Relaxed structures: Pt2Si on AlGaAs2(110)

The contact is strained to fit the semiconductor's face, in one or more orientations, and the learned potential PET-MAD chose the terminations. DFT then relaxed each cell, with the semiconductor's middle held.

A periodic cell with two interfaces (Al15As25Ga14Pt28Si12), relaxed in r2SCAN:
94
Lattice="4.0147 5.6667 0 -4.0147 5.6667 0 1.9485 -3.0362 40.2855" pbc="T T T"
Al -2.007 2.833 0
Al 2.007 2.833 0
As 0 4.245 0
As 0 9.911 0
Ga 0 0 2.007
Ga 0 5.667 2.007
As -2.007 7.089 2.007
As 2.007 7.089 2.007
Al -2.007 2.833 4.015
Al 2.007 2.833 4.015
As 0 4.245 4.015
As 0 9.911 4.015
Ga 0 0 6.022
Ga 0 5.667 6.022
As -2.007 7.089 6.022
As 2.007 7.089 6.022
As -0.002 4.231 7.988
As -0.002 9.897 7.991
Al -2.009 2.819 8.061
Al 2.005 2.819 8.061
Ga -0.003 5.672 9.949
Ga -0.004 0.008 9.951
As 2.004 1.421 10.092
As 2.004 7.088 10.093
As -0.003 4.2 11.876
As 4.012 4.199 11.88
Al -2.008 2.788 12.21
Al 2.005 2.788 12.209
Ga -0.004 0.05 13.809
Ga -0.004 5.713 13.809
Pt 2.03 1.668 14.414
Pt 2.024 7.335 14.416
Pt -2.044 4.459 15.119
Pt 1.977 4.459 15.118
Si 0.001 2.889 15.162
Si 0 8.558 15.165
Si -2.06 5.864 17.025
Si 1.959 5.864 17.024
Pt -0.045 4.407 17.142
Pt 3.969 4.4 17.141
Pt -0.053 1.561 17.162
Pt -0.052 7.221 17.162
Si -0.055 3.003 19.14
Si 3.96 3.001 19.144
Pt -2.066 4.445 19.135
Pt 1.961 4.444 19.135
Pt 1.951 1.59 19.179
Pt 1.951 7.257 19.179
Si 1.955 0.176 21.171
Pt -0.056 1.595 21.173
Pt -0.055 4.425 21.166
Pt 3.96 4.427 21.188
Si 1.949 5.843 21.171
Pt -0.057 7.261 21.175
Pt 1.936 1.597 23.175
Si -0.056 2.993 23.214
Si 3.959 3.004 23.193
Pt -2.043 4.439 23.202
Pt 1.933 4.439 23.202
Pt 1.968 7.264 23.175
Pt 3.959 4.413 25.144
Pt -0.055 7.205 25.143
Pt -0.056 1.575 25.249
Pt -0.056 4.417 25.194
Si 1.941 0.229 25.287
Si 1.964 5.895 25.287
Al 3.958 2.856 27.25
Pt -2.065 4.447 27.164
Pt 1.953 4.448 27.165
Al -0.056 2.958 27.335
Pt 1.98 1.524 27.756
Pt 1.921 7.19 27.754
Al -0.057 5.666 28.404
As 3.958 5.408 28.498
Ga 1.936 2.57 30.047
Ga 1.965 8.236 30.045
As -0.057 4.078 30.316
As 3.958 3.974 30.471
As 1.953 1.243 32.201
As 1.945 6.91 32.201
Al -0.058 -0.135 32.339
Al -0.058 5.493 32.3
Ga 1.948 2.63 34.263
As -0.059 4.053 34.263
As 3.956 4.053 34.263
Ga 1.949 8.297 34.263
As 1.948 1.208 36.271
Al -0.059 5.464 36.271
Al 3.956 5.464 36.271
As 1.948 6.875 36.271
Ga 1.948 2.63 38.278
As -0.059 4.053 38.278
As 3.956 4.053 38.278
Ga 1.948 8.297 38.278

A periodic cell with two interfaces (Al14As26Ga15Pt28Si12), relaxed in r2SCAN:
95
Lattice="4.0147 5.6667 0 -4.0147 5.6667 0 -2.0036 1.3479 40.8697" pbc="T T T"
Al -2.007 2.833 0
Al 2.007 2.833 0
As 0 4.245 0
As 0 9.911 0
Ga -4.015 5.667 2.007
Ga 0 5.667 2.007
As -2.007 7.089 2.007
As 2.007 7.089 2.007
Al -2.007 2.833 4.015
As 0 4.245 4.015
Al -2.007 8.5 4.015
As 0 9.911 4.015
Ga -4.015 5.667 6.022
Ga 0 5.667 6.022
As -2.007 7.089 6.022
As 2.007 7.089 6.022
As -0.003 4.231 7.991
As -0.003 9.899 7.991
Al -2.011 2.818 8.062
Al -2.01 8.485 8.062
Ga -0.005 5.68 9.95
Ga -4.02 5.679 9.951
As -2.013 7.093 10.095
As 2.002 7.093 10.095
As -0.008 4.204 11.875
As -0.009 9.874 11.878
Al -2.018 2.795 12.212
Al -2.016 8.462 12.212
Ga -4.026 5.718 13.815
Ga -0.011 5.714 13.811
Pt -2.029 7.337 14.414
Pt 1.984 7.337 14.414
Pt -2.005 4.45 15.116
Pt 2.009 4.45 15.116
Si -0.013 2.881 15.157
Si -0.013 8.551 15.152
Si -1.997 5.862 17.022
Si 2.016 5.862 17.022
Pt 0.008 4.4 17.136
Pt 0.008 10.066 17.136
Pt -4.004 7.22 17.164
Pt 0.011 7.224 17.155
Si 0.011 2.993 19.141
Pt -1.991 4.439 19.133
Si 0.011 8.665 19.139
Pt -2.003 10.106 19.133
Pt -1.99 7.256 19.189
Pt 2.015 7.256 19.189
Pt 0.011 4.417 21.177
Si -1.994 5.841 21.174
Si 2.017 5.841 21.175
Pt -4.003 7.261 21.183
Pt 0.012 7.264 21.188
Pt 0.011 10.086 21.164
Si 0.011 3.017 23.221
Pt -1.997 4.418 23.186
Pt -1.999 7.253 23.191
Pt 2.021 7.253 23.191
Si 0.011 8.661 23.214
Pt -1.997 10.085 23.186
Pt 0.01 4.391 25.249
Si -1.965 5.832 25.201
Si 1.986 5.832 25.2
Pt -4.004 7.258 25.172
Pt 0.011 7.269 25.204
Pt 0.01 10.071 25.192
Pt -2.04 4.412 27.231
Pt -2.006 7.327 27.176
Pt 2.027 7.326 27.176
Pt -1.953 10.08 27.231
Ga -4.004 5.9 27.7
Al 0.01 3.089 27.986
Al 0.01 8.635 28.078
As -1.209 5.875 29.008
As 1.229 5.874 29.008
As -4.007 8.383 30.644
As 0.008 8.585 30.752
Ga -1.945 7.117 31.06
Ga 1.962 7.117 31.061
Al 0.006 4.099 32.758
Al 0.006 9.868 32.831
As -1.975 5.551 32.897
As -2.028 11.218 32.897
Ga -2.004 7.015 34.848
Ga 2.011 7.015 34.848
As -4.011 8.437 34.848
As 0.004 8.437 34.848
Al 0.004 4.181 36.855
As -2.004 5.593 36.855
Al 0.004 9.848 36.855
As -2.004 11.259 36.855
Ga -2.004 7.015 38.862
Ga 2.011 7.015 38.862
As -4.011 8.437 38.862
As 0.004 8.437 38.862

A periodic cell with two interfaces (Al21As38Ga19Pt40Si16), relaxed in r2SCAN:
134
Lattice="0 5.6667 0 -12.0441 0 0 1.0295 0.0121 39.0125" pbc="T T T"
Al -10.037 2.833 0
Al -6.022 2.833 0
Al -2.007 2.833 0
As -8.029 4.245 0
As -4.015 4.245 0
As 0 4.245 0
As -10.037 1.422 2.007
As -6.022 1.422 2.007
As -2.007 1.422 2.007
Ga -8.029 5.667 2.007
Ga -4.015 5.667 2.007
Ga 0 5.667 2.007
Al -10.037 2.833 4.015
Al -6.022 2.833 4.015
Al -2.007 2.833 4.015
As -8.029 4.245 4.015
As -4.015 4.245 4.015
As 0 4.245 4.015
As -10.037 1.422 6.022
As -6.022 1.422 6.022
As -2.007 1.422 6.022
Ga -8.029 5.667 6.022
Ga -4.015 5.667 6.022
Ga 0 5.667 6.022
As -8.011 4.201 7.949
Al -10.039 2.869 7.996
As -0.021 4.203 7.954
Al -6.001 2.807 8.08
Al -2.028 2.806 8.083
As -4.014 4.258 8.088
Ga 0.016 0.046 9.822
Ga -8.053 0.051 9.81
As -10.042 1.507 10.011
As -6.072 1.429 10.148
Ga -4.011 5.668 10.132
As -1.957 1.435 10.162
As -11.284 4.648 11.934
As -8.79 4.641 11.909
As -4.007 4.676 12.438
Al -10.034 1.819 12.502
Al -6.672 1.831 12.557
Al -1.354 1.832 12.578
Pt -8.36 0.423 13.829
Pt -8.361 3.21 13.819
Pt 0.338 3.208 13.838
Pt 0.336 0.424 13.859
Pt -5.389 0.374 14.011
Pt -2.622 0.368 14.044
Pt -5.388 3.299 14
Pt -2.622 3.302 14.032
Si -10.037 1.819 15.28
Si -4.006 1.829 15.421
Si -6.922 4.658 15.361
Si -1.101 4.653 15.4
Pt -8.503 0.411 16.623
Pt -8.505 3.231 16.619
Pt -11.586 0.421 16.663
Pt -11.578 3.227 16.658
Pt -5.486 0.41 16.793
Pt -2.519 0.415 16.85
Pt -5.488 3.243 16.791
Pt -2.524 3.24 16.843
Si -10.043 4.662 17.991
Si -7.032 1.82 18.089
Si -1.002 1.827 18.169
Si -4.006 4.665 18.221
Pt -8.556 0.405 19.398
Pt -8.549 3.251 19.401
Pt -5.528 0.423 19.52
Pt 0.503 0.393 19.465
Pt -5.526 3.232 19.522
Pt 0.506 3.259 19.465
Pt -2.49 0.409 19.616
Pt -2.498 3.243 19.61
Si -10.041 1.827 20.811
Si -7.044 4.661 20.825
Si -4.012 1.825 20.952
Si -1.003 4.652 20.977
Pt -8.537 0.415 22.17
Pt -5.561 0.411 22.243
Pt -8.534 3.24 22.18
Pt 0.542 0.412 22.258
Pt -5.559 3.247 22.254
Pt 0.545 3.229 22.268
Pt -2.534 0.407 22.385
Pt -2.533 3.24 22.386
Si -7.047 1.831 23.621
Si -9.988 4.663 23.617
Si -0.978 1.814 23.667
Si -4.096 4.67 23.689
Pt -8.457 0.384 24.984
Pt -5.634 0.381 25.02
Pt -8.453 3.303 24.991
Pt -5.648 3.306 25.032
Pt 0.622 0.431 25.076
Pt 0.632 3.19 25.083
Pt -2.531 0.388 25.189
Pt -2.558 3.212 25.178
Al -4.276 1.838 26.423
Al -9.774 1.841 26.453
Al -0.934 1.853 26.592
As -7.055 4.693 26.578
Ga 0.374 4.593 27.084
As -2.149 4.601 27.153
As -4.948 1.453 28.837
Ga -7.029 0.058 28.883
As -9.08 1.471 28.861
As -0.968 1.466 29.031
Ga -10.997 5.629 29.133
Ga -3 0.033 29.172
Al -8.996 2.828 30.931
Al -5.015 2.822 30.921
As -7.002 4.281 30.918
Al -0.971 2.875 31.003
As -10.996 4.22 31.082
As -3.006 4.211 31.064
Ga -11.015 0.012 32.991
Ga -7 0.012 32.991
Ga -2.985 0.012 32.991
As -9.007 1.434 32.991
As -4.992 1.434 32.991
As -0.978 1.434 32.991
Al -9.007 2.845 34.998
Al -4.992 2.845 34.998
Al -0.978 2.845 34.998
As -11.015 4.257 34.998
As -7 4.257 34.998
As -2.985 4.257 34.998
Ga -11.015 0.012 37.005
Ga -7 0.012 37.005
Ga -2.985 0.012 37.005
As -9.007 1.434 37.005
As -4.992 1.434 37.005
As -0.978 1.434 37.005

A periodic cell with two interfaces (Al29As52Ga25Pt60Si24), relaxed in r2SCAN:
190
Lattice="8.0294 0 0 0 11.3334 0 1.0222 -4.4832 40.3039" pbc="T T T"
Al 2.007 2.833 0
Al 6.022 2.833 0
As 0 4.245 0
As 4.015 4.245 0
Al 2.007 8.5 0
Al 6.022 8.5 0
As 0 9.911 0
As 4.015 9.911 0
Ga 4.015 0 2.007
Ga 8.029 0 2.007
As 2.007 1.422 2.007
As 6.022 1.422 2.007
Ga 4.015 5.667 2.007
Ga 8.029 5.667 2.007
As 2.007 7.089 2.007
As 6.022 7.089 2.007
Al 2.007 2.833 4.015
Al 6.022 2.833 4.015
As 4.015 4.245 4.015
As 8.029 4.245 4.015
Al 2.007 8.5 4.015
Al 6.022 8.5 4.015
As 4.015 9.911 4.015
As 8.029 9.911 4.015
Ga 4.015 0 6.022
Ga 8.029 0 6.022
As 2.007 1.422 6.022
As 6.022 1.422 6.022
Ga 4.015 5.667 6.022
Ga 8.029 5.667 6.022
As 2.007 7.089 6.022
As 6.022 7.089 6.022
As 4.013 4.168 7.942
As 8.032 4.168 7.944
Al 2.008 2.804 8.05
As 8.033 9.95 8.05
Al 6.022 2.808 8.051
Al 2.01 8.519 8.087
Al 6.024 8.528 8.083
As 4.014 9.952 8.051
Ga 4.01 5.594 9.877
Ga 8.045 5.596 9.876
Ga 4.011 0.107 10.054
Ga 8.026 0.102 10.055
As 6.026 6.945 10.063
As 2.014 6.974 10.092
As 2 1.541 10.151
As 6.021 1.542 10.152
As 4.019 9.584 11.599
As 8.029 9.579 11.6
As 4.011 4.277 12.049
As 8.041 4.35 12.097
Al 6.014 2.346 12.511
Al 2.033 2.351 12.507
Ga 6.011 6.878 12.53
Al 2.026 6.829 12.58
Al 2.008 -1.179 12.857
Al 6.024 -1.173 12.863
Pt 6.016 4.551 13.743
Pt 2.026 4.548 13.772
Pt 8.032 2.582 14.118
Pt 4.018 6.465 14.112
Pt 8.037 6.455 14.081
Pt 4.021 2.578 14.163
Pt 4.014 -1.147 14.401
Pt 8.03 -1.146 14.401
Pt 2.009 0.751 14.374
Pt 6.024 0.751 14.38
Pt 2.003 8.289 14.505
Pt 6.021 8.286 14.518
Si 8.013 4.524 15.542
Si 3.993 4.53 15.551
Si 4.013 0.787 15.807
Si 8.03 0.797 15.796
Si 4.006 8.227 15.839
Si 8.027 8.221 15.833
Pt 1.995 4.512 16.988
Pt 6.011 4.512 16.979
Pt 4.007 2.692 17.246
Pt 8.02 2.693 17.239
Pt 4.01 -1.154 17.313
Pt 8.026 -1.153 17.306
Pt 2.001 0.782 17.308
Pt 6.018 0.781 17.308
Pt 4.007 6.325 17.261
Pt 8.022 6.323 17.256
Pt 2 8.237 17.364
Pt 6.015 8.238 17.36
Si 1.997 2.75 18.732
Si 6.013 2.754 18.729
Si 6.023 6.245 18.745
Si 2 -1.145 18.785
Si 6.018 -1.146 18.783
Si 2.006 6.248 18.75
Pt 4.006 -1.158 20.235
Pt 8.02 -1.158 20.234
Pt 4.007 2.641 20.247
Pt 8.02 2.641 20.247
Pt 1.999 0.767 20.277
Pt 6.013 0.767 20.275
Pt 4.01 6.359 20.255
Pt 8.025 6.359 20.256
Pt 1.997 8.247 20.269
Pt 6.012 8.246 20.262
Pt 1.997 4.495 20.394
Pt 6.013 4.496 20.392
Si 3.999 8.261 21.736
Si 8.012 8.261 21.736
Si 4.005 0.747 21.754
Si 8.018 0.748 21.754
Si 4.001 4.502 21.83
Si 8.015 4.501 21.831
Pt 3.997 -1.166 23.245
Pt 8.011 -1.166 23.245
Pt 1.996 0.732 23.235
Pt 6.01 0.732 23.235
Pt 1.991 8.279 23.189
Pt 6.005 8.278 23.187
Pt 4.001 2.61 23.334
Pt 8.016 2.61 23.335
Pt 1.993 4.507 23.309
Pt 6.008 4.506 23.31
Pt 4.006 6.402 23.33
Pt 8.021 6.402 23.331
Si 1.98 -1.17 24.723
Si 5.995 -1.171 24.722
Si 1.987 2.586 24.801
Si 6.002 2.586 24.801
Si 2.011 6.433 24.805
Si 6.025 6.433 24.805
Pt 3.98 -1.139 26.163
Pt 7.994 -1.139 26.163
Pt 1.94 4.484 26.206
Pt 5.954 4.484 26.207
Pt 1.987 0.706 26.297
Pt 6.002 0.705 26.297
Pt 3.965 2.583 26.317
Pt 7.98 2.584 26.317
Pt 3.983 6.374 26.286
Pt 7.998 6.374 26.285
Pt 1.927 8.311 26.26
Pt 5.942 8.31 26.262
Al 3.86 -2.98 27.762
Al 7.876 -2.98 27.762
As 4.078 0.639 27.849
As 8.093 0.64 27.849
Al 3.109 3.886 28.303
Al 7.123 3.885 28.304
As 0.975 5.339 28.473
As 4.99 5.338 28.473
As 3.253 -3.034 30.191
As 7.268 -3.035 30.191
Ga 4.757 1.206 30.297
Ga 8.772 1.206 30.298
As 2.762 2.605 30.343
As 6.777 2.604 30.344
Ga 1.249 6.877 30.362
Ga 5.263 6.878 30.361
Al 3.07 -1.66 32.235
Al 7.085 -1.66 32.235
As 1.036 -0.26 32.25
As 5.051 -0.26 32.25
Al 3.001 4.032 32.305
Al 7.015 4.032 32.305
As 1.019 5.427 32.311
As 5.034 5.427 32.311
As 3.029 -3.061 34.282
As 7.044 -3.061 34.282
Ga 1.022 1.183 34.282
Ga 5.037 1.183 34.282
As 3.029 2.606 34.282
As 7.044 2.606 34.282
Ga 1.022 6.85 34.282
Ga 5.037 6.85 34.282
Al 3.029 -1.65 36.289
Al 7.044 -1.65 36.289
As 1.022 -0.239 36.289
As 5.037 -0.239 36.289
Al 3.029 4.017 36.289
Al 7.044 4.017 36.289
As 1.022 5.428 36.289
As 5.037 5.428 36.289
As 3.029 -3.061 38.297
As 7.044 -3.061 38.297
Ga 1.022 1.183 38.297
Ga 5.037 1.183 38.297
As 3.029 2.606 38.297
As 7.044 2.606 38.297
Ga 1.022 6.85 38.297
Ga 5.037 6.85 38.297
